Relaxed point defects in LiSiGaTeS3 (P1)

Each is one defect in a periodic cell, named by the atoms that it adds and removes. Nearby atoms may have rearranged, and its site needn't be the most stable one. Unless it was free, the lattice is the bulk crystal's, which may come from another functional.

Li in place of one Te atom (Ga7Li8S21Si7Te6, charge +3), relaxed in r2SCAN:
49
Lattice="3.1674 8.3815 -5.042 9.0611 -2.7655 -5.2395 -5.6272 -0.0424 -9.7513" pbc="T T T"
S 5.32 1.383 -16.486
S 7.755 4.519 -16.491
S 1.718 4.278 -16.124
Li 3.351 2.621 -15.278
Si 6.56 5.741 -15.15
Si 0.597 5.526 -14.857
S 1.728 1.402 -13.767
Te 5.183 4.175 -13.76
S 1.944 6.781 -13.756
Te -0.941 4.12 -13.319
Ga 9.146 5.72 -12.623
Ga -2.681 5.834 -12.456
Ga 3.476 5.617 -12.45
Ga 2.791 0.422 -12.076
S 2.062 -1.562 -11.426
S 7.942 4.139 -11.443
S 4.549 1.567 -11.322
S 2.171 4.143 -11.287
Si -2.006 3.285 -10.494
Li 0.121 -0.307 -10.359
S -1.958 1.219 -10.446
Si 9.232 2.92 -10.26
Li 6.176 5.487 -10.259
Li 0.34 5.566 -10.285
Li 6.179 -0.047 -10.203
Si 3.408 2.925 -10.057
S 10.512 4.26 -9.162
S 4.58 -1.383 -8.888
Te 1.923 1.374 -8.756
S 4.65 4.137 -8.846
S -1.182 4.249 -8.837
Te 7.945 1.43 -8.691
Te 1.926 7.036 -8.566
Li -2.639 0.069 -7.624
Ga 6.055 2.834 -7.585
Ga 0.226 2.905 -7.536
S 7.224 -1.14 -6.355
S 4.774 1.373 -6.345
S 1.417 -1.154 -6.204
S -1.075 1.424 -6.244
S 1.396 4.379 -6.221
S 4.851 6.784 -6.196
Li 2.773 8.007 -5.701
Li 2.914 2.633 -5.225
Si 6.022 0.141 -5.141
Si 0.164 0.105 -5.01
S 1.393 1.327 -3.736
Te 4.709 -1.333 -3.584
Ga 2.772 -0.015 -2.498

Li in place of one Te atom (Ga7Li8S21Si7Te6, charge -1), relaxed in r2SCAN:
49
Lattice="3.1674 8.3815 -5.042 9.0611 -2.7655 -5.2395 -5.6272 -0.0424 -9.7513" pbc="T T T"
S 7.657 4.466 -16.417
S 5.257 1.248 -16.129
S 1.606 4.465 -16.142
Li 3.289 2.524 -15.214
Si 6.429 5.7 -15.109
Si 0.446 5.769 -14.908
S 1.839 6.96 -13.764
S 1.81 1.21 -13.746
Te 5.107 4.158 -13.622
Te -0.863 4.221 -13.447
Ga 3.499 -0.425 -12.846
Ga 9.227 5.636 -12.65
Ga 3.301 5.649 -12.517
Ga -2.703 5.547 -12.169
S 4.497 1.465 -11.361
S 8.036 4.1 -11.404
S -1.306 1.644 -11.322
S 2.112 4.102 -11.313
S 4.485 7.215 -11.308
S 1.981 -1.478 -11.168
Li 6.105 5.43 -10.459
Li 0.199 -0.05 -10.316
Li 0.216 5.416 -10.313
Li 6.064 0.023 -10.207
Si 3.403 2.809 -10.173
Si 9.307 2.912 -10.175
Si -2.524 2.614 -9.714
S 4.634 4.116 -8.961
S 4.602 -1.494 -8.857
S 10.56 4.124 -8.943
S -1.172 4.131 -8.806
Te 7.915 1.46 -8.659
Te 1.934 6.965 -8.665
Te 1.951 1.422 -8.643
Li -2.985 0.567 -7.922
Ga 6.046 2.937 -7.6
Ga 0.211 2.965 -7.485
S 7.277 -1.23 -6.372
S 4.845 1.366 -6.413
S -1.12 1.451 -6.236
S 1.446 4.383 -6.14
S 4.847 7.262 -6.139
Li 3.007 2.645 -5.269
Si 6.114 0.152 -5.178
Li 8.83 -2.677 -5.132
Si 0.126 0.123 -5.049
S 1.417 1.354 -3.863
Te 4.632 -1.374 -3.811
Ga 2.964 0.177 -2.566

Li in place of one Te atom (Ga7Li8S21Si7Te6, charge +2, atomic moments summing to 0.5 μB), loosely relaxed in r2SCAN:
49
Lattice="3.1674 8.3815 -5.042 9.0611 -2.7655 -5.2395 -5.6272 -0.0424 -9.7513" pbc="T T T"
S 7.757 4.533 -16.506
S 5.311 1.445 -16.39
S 1.766 4.269 -16.167
Li 3.41 2.634 -15.261
Si 6.566 5.737 -15.158
Si 0.572 5.499 -14.922
S 1.772 1.401 -13.776
S 1.936 6.759 -13.806
Te 5.207 4.181 -13.729
Te -0.807 4.101 -13.267
Ga 9.161 5.736 -12.635
Ga 3.459 5.631 -12.473
Ga -2.654 5.747 -12.438
Ga 2.774 0.413 -12.052
S 2.029 -1.558 -11.388
S 7.976 4.164 -11.426
S 4.545 1.562 -11.332
S 2.182 4.165 -11.262
Si -1.938 3.267 -10.547
Li -0.026 -0.221 -10.394
Li 6.195 -0.063 -10.264
S -2.231 1.173 -10.272
Si 9.269 2.916 -10.271
Li 0.236 5.495 -10.202
Li 6.188 5.515 -10.249
Si 3.417 2.925 -10.06
S 10.576 4.222 -9.177
S 4.597 -1.372 -8.908
S 4.672 4.123 -8.851
Te 1.895 1.38 -8.793
Te 7.946 1.409 -8.748
S -1.288 4.201 -8.72
Te 1.925 7.036 -8.575
Li -2.653 0.091 -7.744
Ga 6.1 2.828 -7.601
Ga 0.196 2.921 -7.549
S 4.796 1.395 -6.35
S 7.23 -1.135 -6.347
S -1.068 1.39 -6.267
S 4.828 6.712 -6.312
S 1.413 -1.157 -6.207
S 1.414 4.358 -6.227
Li 2.816 7.996 -5.708
Si 6.037 0.164 -5.14
Li 2.976 2.696 -5.149
Si 0.173 0.111 -5.012
S 1.398 1.35 -3.756
Te 4.701 -1.258 -3.563
Ga 2.742 0.031 -2.431

Li in place of one Ga atom (Ga6Li8S21Si7Te7, charge -1, atomic moments summing to 0.6 μB), relaxed in r2SCAN:
49
Lattice="3.1674 8.3815 -5.042 9.0611 -2.7655 -5.2395 -5.6272 -0.0424 -9.7513" pbc="T T T"
S 5.279 1.34 -16.404
S 7.679 4.387 -16.331
S 1.789 4.395 -16.139
Li 3.419 2.647 -15.321
Si 6.39 5.629 -15.103
Si 0.599 5.67 -14.916
S 2.121 1.127 -13.985
Te 4.774 -1.068 -13.732
S 1.858 6.877 -13.682
Te 5.124 4.074 -13.568
Te -0.815 4.145 -13.514
Ga 9.171 5.631 -12.694
Ga 3.315 5.568 -12.464
Ga -2.57 5.659 -12.348
Li 2.969 0.341 -11.923
S 8.012 4.11 -11.407
S 4.534 7.145 -11.272
S 1.948 -1.632 -11.224
S 2.115 4.11 -11.163
S -1.4 1.497 -11.054
S 4.645 1.705 -11.084
Li 6.041 -0.092 -10.277
Li 6.141 5.443 -10.307
Si 9.314 2.91 -10.227
Li 0.215 5.424 -10.205
Li 0.248 -0.294 -10.124
Si 3.462 2.947 -9.952
Si -2.579 2.865 -9.913
S 10.635 4.159 -9.099
S 4.546 -1.515 -8.882
Te 7.926 1.457 -8.734
S -1.28 4.087 -8.723
S 4.622 4.261 -8.702
Te 1.984 1.423 -8.563
Te 1.954 6.972 -8.604
Ga 6.132 2.951 -7.594
Ga 0.145 2.832 -7.43
S 7.288 -1.263 -6.503
S 4.937 1.375 -6.413
S 4.956 6.978 -6.325
S -1.106 1.339 -6.187
S 1.396 4.345 -6.211
Li 3.017 2.621 -5.36
Si 6.246 0.141 -5.256
Li 3.032 8.292 -5.332
Si 0.18 0.075 -5.028
S 1.496 1.312 -3.857
Te 4.796 -1.323 -3.789
Ga 2.983 0.083 -2.587

Li in place of one Si atom (Ga7Li8S21Si6Te7, charge -2, atomic moments summing to 0.6 μB), loosely relaxed in r2SCAN:
49
Lattice="3.1674 8.3815 -5.042 9.0611 -2.7655 -5.2395 -5.6272 -0.0424 -9.7513" pbc="T T T"
S 5.222 1.268 -16.329
S 1.805 4.411 -16.229
Li 3.398 2.657 -15.27
Li 6.644 5.81 -15.223
Si 0.558 5.61 -14.961
S 1.844 1.416 -13.821
Te -0.871 4.034 -13.653
S 1.812 6.82 -13.72
Te 5.031 -1.345 -13.516
Te 4.998 4.073 -13.449
Ga 9.302 5.874 -12.662
Ga 3.076 0.073 -12.407
Ga 3.152 5.535 -12.387
Ga -2.475 5.553 -12.26
S 8.163 4.189 -11.441
S 1.857 -1.309 -11.274
S 4.444 1.69 -11.318
S 4.448 7.123 -11.297
S 1.917 4.115 -11.068
S -1.277 6.926 -11.096
S -1.419 1.519 -11.023
Li 6.134 5.385 -10.667
Li 6.018 -0.161 -10.312
Si 9.371 2.936 -10.241
Li 0.205 -0.143 -10.089
Si 3.311 2.928 -9.984
Li 0.156 5.503 -9.976
Si -2.641 2.824 -9.823
S 10.677 4.075 -9.016
Te 7.909 1.448 -8.854
S 4.687 4.181 -8.917
S 4.716 -1.305 -8.709
S -1.343 4.064 -8.631
Te 1.987 1.397 -8.484
Te 2.01 7.047 -8.504
Ga 6.177 2.934 -7.664
Ga 0.121 2.839 -7.38
S 4.986 1.403 -6.458
S 4.944 6.956 -6.363
S 7.475 -1.17 -6.286
S -1.082 1.318 -6.15
S 1.424 4.339 -6.227
Li 3.007 2.56 -5.469
Si 6.223 0.18 -5.221
Li 3.095 8.235 -5.151
Si 0.2 0.072 -4.983
Te 4.673 -1.32 -3.941
S 1.539 1.327 -3.869
Ga 3.002 0.083 -2.578

Ga in place of one S atom (Ga8Li7S20Si7Te7, charge +1), loosely relaxed in r2SCAN:
49
Lattice="3.1674 8.3815 -5.042 9.0611 -2.7655 -5.2395 -5.6272 -0.0424 -9.7513" pbc="T T T"
S 5.315 1.299 -16.251
Ga 7.95 4.75 -16.3
S 1.802 4.404 -16.148
Li 3.442 2.67 -15.308
Si 0.525 5.575 -14.919
Si 6.519 6.087 -14.927
S 1.918 1.333 -13.824
Te 5.215 4.295 -13.701
S 1.729 6.841 -13.663
Te 4.936 -1.5 -13.561
Te -0.831 3.985 -13.505
Ga 9.079 5.797 -12.601
Ga 3.323 5.622 -12.55
Ga 3.245 0.137 -12.405
Ga -2.385 5.632 -12.237
S 2.268 3.976 -11.351
S 8.087 4.128 -11.367
S 4.67 1.519 -11.252
S 4.451 7.161 -11.261
S 1.963 -1.247 -11.125
S -1.495 1.425 -11.035
Li 0.077 4.443 -10.713
Li 6.193 5.459 -10.411
Si 9.416 2.952 -10.165
Li 6.144 -0.087 -10.093
Li 0.113 -0.087 -9.967
Si 3.515 2.858 -10.047
Si -2.588 2.771 -9.799
Te 1.171 7.114 -9.329
S 10.704 4.134 -8.925
S 4.746 4.15 -8.889
Te 8.026 1.442 -8.706
S -1.299 4.108 -8.735
Te 2.003 1.506 -8.557
S 4.432 -1.106 -8.472
Ga 6.205 2.918 -7.605
Ga 0.281 3.051 -7.429
S 7.372 -1.257 -6.406
S 4.985 1.411 -6.358
S 4.841 6.834 -6.354
S -1.032 1.551 -6.279
S 1.559 4.498 -6.208
Li 2.888 2.522 -5.297
Si 0.049 0.119 -5.153
Si 6.22 0.126 -5.199
Li 3.014 8.165 -5.246
Te 4.766 -1.352 -3.769
S 1.25 1.175 -3.728
Ga 2.87 -0.033 -2.565

Ga in place of one S atom (Ga8Li7S20Si7Te7, charge +3), loosely relaxed in r2SCAN:
49
Lattice="3.1674 8.3815 -5.042 9.0611 -2.7655 -5.2395 -5.6272 -0.0424 -9.7513" pbc="T T T"
S 5.023 1.119 -16.208
S 1.722 4.412 -16.056
Li 3.357 2.754 -15.17
Si 6.668 6.021 -14.993
Si 0.489 5.693 -14.91
S 1.836 1.396 -13.712
Te 5.312 4.3 -13.731
S 1.736 6.915 -13.654
Te 4.961 -1.448 -13.558
Te -0.85 4.066 -13.453
Ga -3.004 5.048 -12.596
Ga 3.405 5.714 -12.589
Ga 9.238 5.838 -12.534
Ga 3.274 0.211 -12.411
S 8.029 4.224 -11.425
S 4.619 1.672 -11.288
S 2.137 -1.389 -11.234
S 2.27 4.261 -11.224
S -1.53 1.428 -11.043
Li 0.147 3.275 -10.891
Ga -0.162 8.3 -10.877
Li 6.163 5.499 -10.318
Li 0.121 -0.244 -10.177
Si 9.243 2.954 -10.239
Li 6.138 0.186 -10.149
Si 3.459 2.971 -10.039
Si -2.633 2.758 -9.808
S 10.589 4.072 -8.959
Te 1.507 7.03 -9.022
S -1.308 4.13 -8.879
S 4.679 4.19 -8.796
Te 1.902 1.494 -8.679
Te 7.928 1.5 -8.693
S 4.635 -1.122 -8.627
Ga 6.111 2.939 -7.529
Ga 0.111 2.982 -7.498
S 4.8 6.907 -6.355
S 7.438 -1.178 -6.295
S 1.402 -1.123 -6.274
S 4.928 1.359 -6.331
S -1.158 1.415 -6.159
S 1.37 4.406 -6.219
Li 2.89 2.484 -5.406
Li 3.007 8.168 -5.178
Si 0.162 0.081 -5.058
Si 6.196 0.147 -5.12
S 1.362 1.262 -3.763
Te 4.817 -1.385 -3.669
Ga 2.879 -0.034 -2.614

Ga in place of one S atom (Ga8Li7S20Si7Te7, charge +5), relaxed in r2SCAN:
49
Lattice="3.1674 8.3815 -5.042 9.0611 -2.7655 -5.2395 -5.6272 -0.0424 -9.7513" pbc="T T T"
S 4.954 1.061 -16.134
S 1.728 4.463 -15.982
Li 3.3 2.714 -15.153
Si 0.375 5.651 -14.889
Si 6.132 6.252 -14.557
S 1.865 1.275 -13.727
S 1.765 6.89 -13.578
Te 4.863 -1.494 -13.526
Te 5.195 4.244 -13.547
Te -0.909 4.046 -13.415
Ga 9.154 5.801 -12.594
Ga -3.087 4.998 -12.548
Ga 3.346 5.637 -12.333
Ga 3.189 0.202 -12.25
S 8.023 4.178 -11.481
S 4.633 1.639 -11.277
S 1.964 -1.455 -11.183
S 2.209 4.157 -11.098
S -1.526 1.423 -10.994
Li 0.004 3.407 -10.864
Si 9.28 2.974 -10.258
Li 6.217 5.437 -10.292
Li 6.186 0.124 -10.234
Li 0.136 -0.096 -10.071
Si 3.513 2.926 -9.962
Si -2.643 2.747 -9.775
Te 1.25 7.197 -9.44
S 10.555 4.07 -8.885
S -1.37 4.164 -8.838
S 4.734 4.182 -8.778
S 4.577 -1.139 -8.732
Te 7.963 1.49 -8.737
Te 1.977 1.509 -8.573
Ga 0.289 3.184 -7.598
Ga 6.182 2.936 -7.517
Ga -2.368 -0.057 -6.871
S 7.419 -1.243 -6.405
S 4.981 1.343 -6.357
S 1.508 4.565 -6.271
S 4.777 6.925 -6.326
S 1.429 -1.164 -6.219
S -0.882 1.601 -6.208
Li 2.919 2.471 -5.482
Si 6.198 0.069 -5.168
Li 2.91 8.073 -5.213
Si 0.241 0.111 -5.032
Te 4.802 -1.421 -3.699
S 1.376 1.27 -3.698
Ga 2.913 -0.06 -2.6

Ga in place of one S atom (Ga8Li7S20Si7Te7, charge -1), relaxed in r2SCAN:
49
Lattice="3.1674 8.3815 -5.042 9.0611 -2.7655 -5.2395 -5.6272 -0.0424 -9.7513" pbc="T T T"
S 5.216 1.287 -16.372
S 7.649 4.275 -16.335
S 1.761 4.411 -16.201
Li 3.466 2.716 -15.376
Si 6.35 5.64 -15.195
Si 0.524 5.591 -14.916
S 1.939 1.481 -14.027
Te 5.004 -1.274 -13.569
Te -0.921 4.026 -13.606
Te 5.118 4.059 -13.589
S 1.6 6.723 -13.457
Ga 9.257 5.719 -12.716
Ga 3.283 5.488 -12.479
Ga 2.992 0.134 -12.373
Ga -2.585 5.553 -12.338
S 8.079 4.174 -11.448
S 4.529 1.609 -11.263
S 4.557 7.054 -11.302
S 2.053 4.059 -11.154
S -1.385 1.559 -11.018
Ga 1.412 -1.074 -10.88
Li 6.023 -0.217 -10.495
Si 9.335 2.935 -10.261
Li 6.215 5.424 -10.347
Li 0.224 5.452 -10.154
Si 3.407 2.875 -10.025
Si -2.631 2.859 -9.846
Li -0.354 0.118 -9.426
S 10.663 4.132 -9.08
S 4.597 -1.536 -8.97
Te 7.911 1.429 -8.861
S 4.668 4.156 -8.849
S -1.28 4.099 -8.704
Te 2.015 6.991 -8.598
Te 2.027 1.397 -8.507
Ga 6.155 2.898 -7.645
Ga 0.171 2.868 -7.432
S 7.403 -1.206 -6.458
S 4.944 1.294 -6.523
S 4.971 6.959 -6.355
S -0.987 1.282 -6.214
S 1.432 4.368 -6.235
Li 3.025 2.549 -5.501
Si 6.288 0.203 -5.281
Li 3.121 8.304 -5.254
Si 0.288 0.028 -5.03
S 1.651 1.242 -3.9
Te 4.983 -1.325 -3.727
Ga 3.101 0.048 -2.533

Ga in place of one S atom (Ga8Li7S20Si7Te7, charge -3), loosely relaxed in r2SCAN:
49
Lattice="3.1674 8.3815 -5.042 9.0611 -2.7655 -5.2395 -5.6272 -0.0424 -9.7513" pbc="T T T"
S 4.921 4.735 -17.736
Ga 6.474 3.195 -17.244
S 5.294 1.375 -16.331
S 1.683 4.449 -16.173
S 7.972 4.253 -15.923
Li 3.45 2.747 -15.358
Si 6.619 5.703 -15.02
Si 0.468 5.696 -14.948
S 1.856 1.453 -13.957
Te 5 -1.373 -13.707
Te -1.135 4.375 -13.575
S 1.67 6.847 -13.596
Te 5.173 4.138 -13.469
Ga 9.306 5.711 -12.624
Ga 3.246 5.564 -12.518
Ga 2.972 -0.073 -12.421
S 8.142 4.091 -11.562
S 4.472 1.505 -11.341
S 4.5 7.103 -11.305
Ga 1.56 -1.731 -11.17
S -1.399 1.535 -11.199
S 2.027 4.071 -11.226
Li 6.152 5.261 -10.657
Si 9.736 3.052 -10.403
Li 6.163 -0.041 -10.34
Si 3.358 2.802 -10.125
Li 11.744 5.333 -10.066
Li -0.147 -0.178 -10.047
Si -2.623 2.777 -9.926
Li 0.365 5.29 -9.86
S 4.637 4.097 -8.978
Te 8.059 1.578 -8.918
S 4.739 -1.393 -8.797
Te 1.948 1.202 -8.759
S -1.294 3.929 -8.71
Te 2.095 7.003 -8.501
Ga 6.212 2.927 -7.745
Ga 0.143 2.617 -7.515
S 4.95 1.409 -6.549
S 1.404 4.131 -6.468
S 4.899 7.039 -6.376
S 7.413 -1.21 -6.336
S -1.122 1.209 -6.204
Li 3.022 2.665 -5.478
Si 6.213 0.231 -5.293
Si 0.216 0.053 -5.026
Te 4.691 -1.312 -3.987
S 1.547 1.34 -3.947
Ga 2.968 0.081 -2.645

Ga in place of one S atom (Ga8Li7S20Si7Te7, charge +2, atomic moments summing to 0.6 μB), loosely relaxed in r2SCAN:
49
Lattice="3.1674 8.3815 -5.042 9.0611 -2.7655 -5.2395 -5.6272 -0.0424 -9.7513" pbc="T T T"
S 5.211 1.333 -16.224
S 1.797 4.411 -16.122
Ga 8.066 4.456 -16.044
Li 3.391 2.715 -15.187
Si 0.521 5.628 -14.943
Si 6.48 6.046 -14.85
S 1.846 1.372 -13.723
S 1.704 6.895 -13.674
Te 5.214 4.306 -13.568
Te 4.991 -1.412 -13.527
Te -0.851 4.05 -13.511
Ga 9.184 5.837 -12.571
Ga 3.296 5.722 -12.52
Ga 3.261 0.159 -12.408
Ga -2.533 5.549 -12.246
S 8.114 4.201 -11.361
S 4.626 1.62 -11.29
S 2.036 -1.363 -11.178
S 2.238 4.225 -11.162
S -1.587 1.418 -11.028
Li 0.153 3.139 -10.944
Li 6.174 5.483 -10.404
Li 6.177 0.006 -10.244
Si 9.409 2.967 -10.184
Li 0.075 -0.189 -10.097
Si 3.506 2.945 -10.043
Si -2.633 2.823 -9.79
Te 1.336 7.097 -9.174
S -1.174 4.135 -8.944
S 10.694 4.16 -8.921
S 4.753 4.18 -8.847
Te 1.963 1.512 -8.671
Te 8.009 1.46 -8.737
S 4.552 -1.108 -8.608
Ga 6.207 2.926 -7.602
Ga 0.269 3.076 -7.477
S 7.409 -1.166 -6.356
S 4.811 6.856 -6.368
S 1.324 -1.126 -6.253
S 4.956 1.434 -6.338
S -1.046 1.577 -6.323
S 1.547 4.517 -6.243
Li 2.844 2.566 -5.321
Si 0.068 0.187 -5.173
Si 6.195 0.158 -5.156
Li 3.053 8.24 -5.19
Te 4.758 -1.343 -3.734
S 1.262 1.248 -3.746
Ga 2.819 -0.033 -2.624

Ga in place of one S atom (Ga8Li7S20Si7Te7, charge +4, atomic moments summing to 0.6 μB), loosely relaxed in r2SCAN:
49
Lattice="3.1674 8.3815 -5.042 9.0611 -2.7655 -5.2395 -5.6272 -0.0424 -9.7513" pbc="T T T"
S 5.001 1.173 -16.181
S 1.723 4.422 -16.036
Li 3.291 2.727 -15.144
Si 0.44 5.663 -14.909
Si 6.198 6.25 -14.597
S 1.797 1.356 -13.702
Te 4.883 -1.423 -13.565
Te 5.226 4.268 -13.552
S 1.777 6.897 -13.64
Te -0.872 4.059 -13.435
Ga -3.034 5.069 -12.597
Ga 9.258 5.761 -12.567
Ga 3.216 0.217 -12.351
Ga 3.34 5.679 -12.397
Ga 0.502 8.015 -11.662
S 8.021 4.214 -11.437
S 4.589 1.674 -11.29
S 2.017 -1.434 -11.207
S 2.195 4.218 -11.122
S -1.545 1.465 -10.997
Li 0.022 3.384 -10.834
Li 6.197 0.118 -10.35
Si 9.25 2.953 -10.252
Li 6.186 5.475 -10.279
Li 0.113 -0.117 -10.129
Si 3.467 2.957 -9.981
Si -2.677 2.791 -9.78
S 10.559 4.093 -8.951
Te 1.597 7.038 -9.026
S 4.712 -1.222 -8.83
S -1.348 4.15 -8.826
S 4.697 4.189 -8.777
Te 7.918 1.47 -8.746
Te 1.946 1.492 -8.618
Ga 6.141 2.915 -7.54
Ga 0.185 3.045 -7.523
S 7.415 -1.191 -6.352
S 4.934 1.334 -6.368
S 4.805 6.929 -6.335
S 1.419 -1.151 -6.227
S -1.009 1.465 -6.203
S 1.427 4.474 -6.246
Li 2.926 2.501 -5.457
Li 2.964 8.149 -5.216
Si 6.175 0.111 -5.148
Si 0.234 0.128 -5.011
Te 4.799 -1.394 -3.675
S 1.433 1.316 -3.744
Ga 2.908 -0.015 -2.593

Ga in place of one S atom (Ga8Li7S20Si7Te7, charge -2, atomic moments summing to 0.5 μB), loosely relaxed in r2SCAN:
49
Lattice="3.1674 8.3815 -5.042 9.0611 -2.7655 -5.2395 -5.6272 -0.0424 -9.7513" pbc="T T T"
S 4.947 4.742 -17.808
S 5.268 1.401 -16.329
S 1.643 4.424 -16.201
S 7.979 4.233 -15.915
Li 3.424 2.788 -15.394
Si 0.479 5.702 -14.957
Si 6.672 5.63 -14.921
S 1.822 1.501 -13.949
Te 4.971 -1.358 -13.71
S 1.799 6.871 -13.735
Te 5.158 4.128 -13.469
Te -1.084 4.377 -13.537
Ga 3.031 0.077 -12.564
Ga 9.31 5.706 -12.58
Ga 3.262 5.592 -12.498
Ga -2.577 5.945 -12.017
S 8.13 4.1 -11.519
Ga 1.963 -1.754 -11.377
S 4.446 1.497 -11.336
S 4.513 7.105 -11.27
S -1.442 1.569 -11.188
S 2.01 4.088 -11.248
Li 6.144 5.259 -10.581
Li 6.148 -0.089 -10.357
Si 9.696 2.999 -10.379
Li -0.04 -0.176 -10.261
Si 3.306 2.805 -10.124
Li 11.775 5.306 -10.148
Si -2.64 2.821 -9.914
Li 0.36 5.268 -9.819
S 4.59 4.071 -8.962
Te 8.013 1.531 -8.899
S 4.731 -1.398 -8.756
Te 1.901 1.19 -8.785
S -1.326 3.944 -8.667
Te 2.085 6.999 -8.471
Ga 6.163 2.884 -7.747
Ga 0.108 2.598 -7.501
S 4.902 1.392 -6.506
S 1.383 4.111 -6.462
S 4.879 7.04 -6.356
S 7.398 -1.194 -6.301
S -1.146 1.174 -6.205
Li 3.014 2.686 -5.425
Si 6.175 0.223 -5.261
Si 0.198 0.05 -5.005
Te 4.72 -1.296 -3.852
S 1.515 1.355 -3.931
Ga 2.918 0.109 -2.619

Ga in place of one Te atom (Ga8Li7S21Si7Te6, charge +1), loosely relaxed in r2SCAN:
49
Lattice="3.1674 8.3815 -5.042 9.0611 -2.7655 -5.2395 -5.6272 -0.0424 -9.7513" pbc="T T T"
S 7.711 4.475 -16.391
S 5.328 1.299 -16.288
S 1.521 4.618 -16.159
S -0.621 7.673 -15.515
Li 3.267 2.662 -15.354
Si 6.479 5.662 -15.099
Si 0.523 5.897 -14.766
S 1.904 1.201 -13.803
Te 5.091 4.131 -13.682
S 1.953 6.974 -13.624
Te -0.873 4.314 -13.498
Ga 3.286 -0.207 -12.581
Ga 9.149 5.623 -12.635
Ga 3.366 5.609 -12.44
Ga -2.659 5.705 -12.268
S 7.966 4.076 -11.386
S 4.519 1.381 -11.341
S -1.116 1.67 -11.322
S 2.114 4.035 -11.315
S 2.001 -1.539 -11.246
S 4.548 7.176 -11.211
Li 0.241 5.406 -10.274
Li 6.145 5.438 -10.346
Li 0.233 -0.133 -10.184
Li 6.146 -0.076 -10.128
Si 3.362 2.76 -10.138
Si 9.238 2.905 -10.135
Si -2.325 2.826 -10.003
S 4.619 4.057 -8.972
S 10.537 4.19 -9.02
S 4.553 -1.482 -8.821
Ga -3.977 1.49 -8.837
S -1.206 4.103 -8.707
Te 1.974 1.36 -8.578
Te 7.903 1.487 -8.551
Te 1.951 6.97 -8.599
Ga 6.006 2.956 -7.533
Ga 0.218 2.874 -7.405
S 7.265 -1.284 -6.362
S 4.86 1.375 -6.31
S -1.086 1.407 -6.157
S 1.394 4.387 -6.111
Li 2.609 7.526 -5.86
Li 2.987 2.673 -5.266
Si 6.126 0.087 -5.166
Si 0.187 0.121 -4.993
S 1.453 1.387 -3.797
Te 4.688 -1.384 -3.702
Ga 3.036 0.261 -2.571

Ga in place of one Te atom (Ga8Li7S21Si7Te6, charge +3), relaxed in r2SCAN:
49
Lattice="3.1674 8.3815 -5.042 9.0611 -2.7655 -5.2395 -5.6272 -0.0424 -9.7513" pbc="T T T"
S 5.33 1.321 -16.459
S 7.705 4.435 -16.405
S 1.703 4.324 -16.082
Li 3.344 2.601 -15.271
Si 6.543 5.72 -15.119
Si 0.594 5.584 -14.817
S 1.735 1.385 -13.758
Te 5.114 4.196 -13.738
S 1.88 6.858 -13.663
Te -0.977 4.148 -13.324
Ga 9.149 5.711 -12.622
Ga 3.433 5.642 -12.401
Ga -2.745 5.823 -12.41
Ga 2.833 0.399 -12.092
S 7.939 4.12 -11.46
S 2.076 -1.569 -11.422
S 4.555 1.573 -11.3
S 2.151 4.138 -11.252
S -1.67 1.266 -10.682
Si -1.886 3.326 -10.608
Si 9.217 2.916 -10.251
Li 6.181 5.464 -10.295
Li 0.241 -0.342 -10.226
Li 6.181 -0.069 -10.218
Li 0.369 5.594 -10.237
Si 3.409 2.925 -10.031
S 10.476 4.26 -9.133
S 4.578 -1.395 -8.879
S -1.156 4.228 -8.866
S 4.657 4.151 -8.834
Te 1.977 1.376 -8.678
Te 7.929 1.437 -8.675
Te 1.952 7.048 -8.541
Ga -3.051 0.537 -8.139
Ga 6.055 2.854 -7.557
Ga 0.235 2.905 -7.529
S 7.236 -1.148 -6.363
S -1.067 1.408 -6.259
S 4.793 1.375 -6.324
S 1.425 -1.155 -6.189
S 1.392 4.385 -6.206
S 4.885 6.91 -6.123
Li 2.736 8.008 -5.676
Li 2.905 2.617 -5.246
Si 6.036 0.123 -5.137
Si 0.175 0.111 -5.003
S 1.41 1.338 -3.74
Te 4.712 -1.386 -3.631
Ga 2.829 -0.006 -2.554

Ga in place of one Te atom (Ga8Li7S21Si7Te6, charge +5), loosely relaxed in r2SCAN:
49
Lattice="3.1674 8.3815 -5.042 9.0611 -2.7655 -5.2395 -5.6272 -0.0424 -9.7513" pbc="T T T"
S 5.265 1.391 -16.501
S 1.683 4.392 -16.173
Li 3.316 2.713 -15.376
Si 6.696 5.912 -15.213
Si 0.435 5.502 -14.917
Te 5.263 4.277 -13.945
S 1.753 1.503 -13.828
S 1.91 6.766 -13.744
Te -0.843 4.023 -13.332
Ga -2.67 5.646 -12.663
Ga 9.194 5.746 -12.602
Ga 3.641 5.62 -12.422
Ga 2.87 0.538 -12.176
S 2.239 -1.498 -11.576
S 7.935 4.186 -11.451
S 4.616 1.673 -11.388
S 2.247 4.183 -11.364
S -1.172 7.299 -11.376
Li 0.139 -0.32 -10.563
Li 11.915 5.512 -10.606
Si 9.187 2.915 -10.289
Li 0.312 5.351 -10.302
Li 6.138 0.094 -10.244
S -2.184 1.193 -10.231
Si -2.29 3.225 -10.219
Si 3.444 2.964 -10.093
Li 6.248 5.505 -10.14
S 10.501 4.208 -9.147
S 4.677 -1.283 -8.892
Te 1.882 1.388 -8.882
S 4.617 4.166 -8.823
Te 7.918 1.449 -8.699
S -1.321 4.279 -8.729
Te 1.857 6.938 -8.596
Ga 0.236 2.937 -7.649
Ga 6.032 2.855 -7.591
Ga -2.369 -0.316 -7.218
S 4.758 1.378 -6.371
S 7.232 -1.109 -6.317
S -1.134 1.329 -6.252
S 1.507 -1.098 -6.213
S 1.342 4.304 -6.209
S 4.711 6.816 -6.181
Li 2.902 2.584 -5.22
Si 6.027 0.209 -5.136
Si 0.191 -0.028 -4.925
S 1.287 1.344 -3.71
Te 4.712 -1.196 -3.484
Ga 2.669 0.008 -2.445
